Relaxed point defects in Mn2Mg2Ta2O9 (P-3c1)

Each is one defect in a periodic cell, named by the atoms that it adds and removes. Nearby atoms may have rearranged, and its site needn't be the most stable one. Unless it was free, the lattice is the bulk crystal's, which may come from another functional.

One O vacancy (Mg16Mn16O71Ta16), relaxed in r2SCAN:
119
Lattice="-10.4759 0 0 5.2379 -9.0724 0 -15.7138 9.0724 14.1176" pbc="T T T"
Mg -2.613 -7.552 0.183
Mg 2.608 -7.551 0.215
Mg -5.238 -3.028 0.187
Mg 0.007 -3.013 0.207
O -7.07 -3 1.148
O -4.438 -7.532 1.188
O 0.755 -7.541 1.188
O -6.914 -5.964 1.187
O -1.675 -5.97 1.162
O -4.333 -4.637 1.17
O 0.903 -4.619 1.179
O -1.839 -2.996 1.171
O -9.506 -1.418 1.238
O -4.312 -1.446 1.172
O -6.976 -0.087 1.163
O -1.752 -0.102 1.211
Ta -7.851 -4.496 1.98
Ta -2.613 -4.532 1.978
Ta -10.487 0.031 1.989
Ta -5.267 -0.017 1.979
Mn -0.001 -6.068 2.793
Mn -5.235 -6.025 2.788
Mn -2.628 -1.509 2.798
Mn -7.997 -1.355 2.927
O -8.592 -5.789 3.541
O -3.331 -5.832 3.532
O -6.397 -4.527 3.535
O -1.159 -4.545 3.523
O -3.355 -3.284 3.518
O -8.569 -3.24 3.527
O -11.197 -1.264 3.538
O -6.036 -1.259 3.524
O -3.819 0 3.53
O -11.195 1.264 3.521
O -6.035 1.26 3.536
Mn -7.996 1.357 4.134
Mn -10.473 -3.047 4.27
Mn -5.239 -3.005 4.266
Mn -13.104 1.509 4.261
Ta -2.613 -4.576 5.078
Ta -7.851 -4.541 5.08
Ta -10.487 -0.031 5.07
Ta -5.266 0.017 5.08
O -12.228 0.102 5.847
O -9.506 1.418 5.821
O -4.335 -4.453 5.88
O -9.571 -4.436 5.889
O -12.151 -3.108 5.871
O -6.913 -3.102 5.896
O -9.676 -1.54 5.871
O -4.483 -1.531 5.871
O -6.975 0.087 5.896
O -14.788 1.446 5.887
O -12.315 2.996 5.888
O -7.07 3 5.91
Mg -13.105 -1.521 6.843
Mg -7.851 -1.52 6.876
Mg -15.714 3.027 6.871
Mg -10.469 3.013 6.852
Mg -10.48 -3.033 7.248
Mg -5.24 -3.032 7.242
Mg -13.098 1.51 7.242
Mg -7.845 1.508 7.216
O -13.869 -3.005 8.216
O -8.635 -3.003 8.232
O -11.416 -1.435 8.209
O -6.178 -1.445 8.231
O -13.996 -0.102 8.217
O -8.76 -0.096 8.222
O -16.486 1.531 8.229
O -11.243 1.528 8.204
O -14.036 3.095 8.228
O -8.799 3.089 8.215
O -16.613 4.44 8.234
O -11.377 4.433 8.229
Ta -15.711 -0.003 9.037
Ta -10.474 -0.002 9.034
Ta -18.338 4.53 9.031
Ta -13.093 4.533 9.041
Mn -13.093 -1.512 9.831
Mn -7.857 -1.512 9.849
Mn -15.713 3.022 9.845
Mn -10.479 3.024 9.838
O -14.979 -1.263 10.589
O -9.749 -1.265 10.589
O -17.171 0 10.588
O -11.936 0 10.588
O -14.979 1.263 10.587
O -9.749 1.265 10.587
O -17.605 3.273 10.585
O -12.367 3.271 10.592
O -19.792 4.537 10.58
O -14.554 4.535 10.596
O -17.605 5.801 10.584
O -12.367 5.8 10.591
Mn -18.333 1.512 11.328
Mn -13.093 1.512 11.346
Mn -20.951 6.05 11.331
Mn -15.717 6.048 11.338
Ta -15.711 0.003 12.14
Ta -10.474 0.002 12.142
Ta -18.331 4.539 12.135
Ta -13.1 4.543 12.145
O -16.654 1.445 12.945
O -19.111 3.003 12.944
O -21.851 4.632 12.942
O -16.615 4.639 12.947
O -19.274 5.977 12.948
O -21.724 7.541 12.948
O -19.236 0.096 12.954
O -13.996 0.102 12.959
O -11.416 1.435 12.967
O -13.869 3.005 12.961
O -14.037 5.983 12.961
O -16.481 7.545 12.972
Mg -20.956 3.033 13.928
Mg -15.715 3.032 13.935
Mg -18.336 7.563 13.934
Mg -23.559 7.565 13.961
